Relaxed point defects in CdTi4As6O24 (R-3)

Each is one defect in a periodic cell, named by the atoms that it adds and removes. Nearby atoms may have rearranged, and its site needn't be the most stable one. Unless it was free, the lattice is the bulk crystal's, which may come from another functional.

One O vacancy (As24Cd4O95Ti16), relaxed in r2SCAN:
139
Lattice="-8.6568 -4.998 7.4423 0 9.9961 7.4423 -17.3137 9.9961 7.4423" pbc="T T T"
O -3.501 1.116 3.254
O -5.92 2.506 3.259
O -3.501 3.91 3.267
Ti -4.31 2.511 4.189
As -6.308 0.145 5.575
O -4.954 1.149 5.578
O -2.854 2.631 5.619
O -5.19 3.706 5.602
As -5.504 5.365 5.65
As -10.565 7.531 5.649
As -9.94 2.106 5.664
As -1.883 7.553 5.663
O -5.683 -1.429 5.832
O -8.874 3.383 5.829
O -7.146 5.625 5.853
O -9.965 5.985 5.896
O -1.302 5.999 5.875
O -8.789 -1.523 6.771
O -7.241 0.727 6.829
O -11.575 8.166 6.817
O -9.962 0.948 6.87
Ti -8.652 4.992 6.864
O -13.148 5.916 6.871
O -4.482 5.92 6.853
O -2.887 8.163 6.854
O -5.616 8.413 6.852
O -14.28 8.458 6.933
Cd -4.348 2.535 7.444
Cd -8.598 9.945 7.431
Cd -17.293 9.989 7.444
Ti -8.672 0.011 8.005
O -7.348 4.046 8.01
O -10.066 4.289 8.043
Ti -4.326 7.491 8.028
O -8.496 6.543 8.057
Ti -12.961 7.516 8.097
As -11.811 10.535 8.935
O -10.167 -0.645 8.993
O -8.438 1.609 9.047
O -11.629 6.48 9.016
O -5.837 6.882 9.037
O -4.115 9.112 9.034
O -14.493 6.852 9.069
O -12.662 9.025 9.111
As -11.805 -0.364 9.221
As -7.391 2.903 9.229
As -11.067 4.923 9.224
As -7.48 7.141 9.244
O -10.151 9.98 9.199
As -3.067 10.403 9.224
O -12.108 1.293 9.269
O -14.456 2.343 9.28
O -12.364 3.845 9.285
As -16.13 7.13 9.252
O -16.453 8.788 9.3
O -7.812 8.793 9.267
O -18.79 9.835 9.28
O -16.713 11.348 9.284
O -8.049 11.384 9.269
O -12.187 11.221 10.537
Ti -8.806 10.032 10.604
Ti -12.967 2.494 10.682
O -16.49 3.621 10.692
O -7.802 3.628 10.7
O -18.941 4.972 10.72
O -10.236 4.956 10.7
O -16.55 6.416 10.728
O -7.853 6.424 10.728
Ti -17.341 9.989 10.697
O -14.61 12.517 10.696
O -12.13 13.985 10.828
O -13.766 1.09 11.618
O -11.363 2.518 11.628
O -13.799 3.875 11.62
Ti -17.323 4.987 11.641
Ti -8.638 5.003 11.643
O -18.213 8.611 11.647
O -9.517 8.589 11.557
O -15.743 9.976 11.644
O -7.105 10.039 11.561
O -18.136 11.399 11.615
O -9.544 11.38 11.63
Ti -12.948 12.445 11.596
O -17.928 3.621 13.032
O -15.832 5.135 13.041
O -9.51 6.216 13.038
O -13.574 11.104 12.999
O -9.251 3.649 13.056
As -14.238 4.577 13.091
O -7.147 5.163 13.051
O -18.179 6.188 13.067
As -18.478 7.846 13.127
As -9.838 7.874 13.054
As -14.869 10.03 13.093
As -18.568 12.084 13.101
O -11.535 12.641 13.063
O -13.891 13.681 13.052
As -14.163 15.339 13.125
As -22.874 4.59 13.152
O -13.193 5.869 13.294
O -11.475 8.124 13.311
O -14.294 8.473 13.311
O -17.53 13.378 13.304
O -15.811 15.627 13.312
O -21.815 5.888 13.381
O -20.112 8.02 13.492
Ti -21.804 7.6 14.239
Ti -12.981 7.487 14.301
O -17.419 8.419 14.284
O -15.84 10.669 14.298
O -18.579 10.895 14.278
Ti -17.303 15.004 14.307
Cd -13.03 12.526 14.866
O -23.113 6.822 15.449
O -11.681 6.565 15.465
O -14.406 6.817 15.487
O -12.845 9.058 15.489
Ti -17.282 10.001 15.465
O -16.009 14.068 15.467
O -18.745 14.325 15.492
O -17.157 16.563 15.499
O -21.421 8.825 15.642
O -24.664 8.999 16.408
O -15.98 9.012 16.453
O -18.796 9.345 16.47
O -17.096 11.618 16.466
O -20.348 16.484 16.469
As -24.091 7.451 16.678
As -15.405 7.45 16.67
O -20.814 11.245 16.678
O -23.113 12.339 16.733
As -16.044 12.909 16.667
O -21.034 13.832 16.731
As -19.752 14.931 16.678
As -20.424 9.61 16.756
Ti -21.653 12.476 18.154
O -20.007 12.448 19.035
O -22.457 11.106 19.09
O -22.392 13.888 19.129
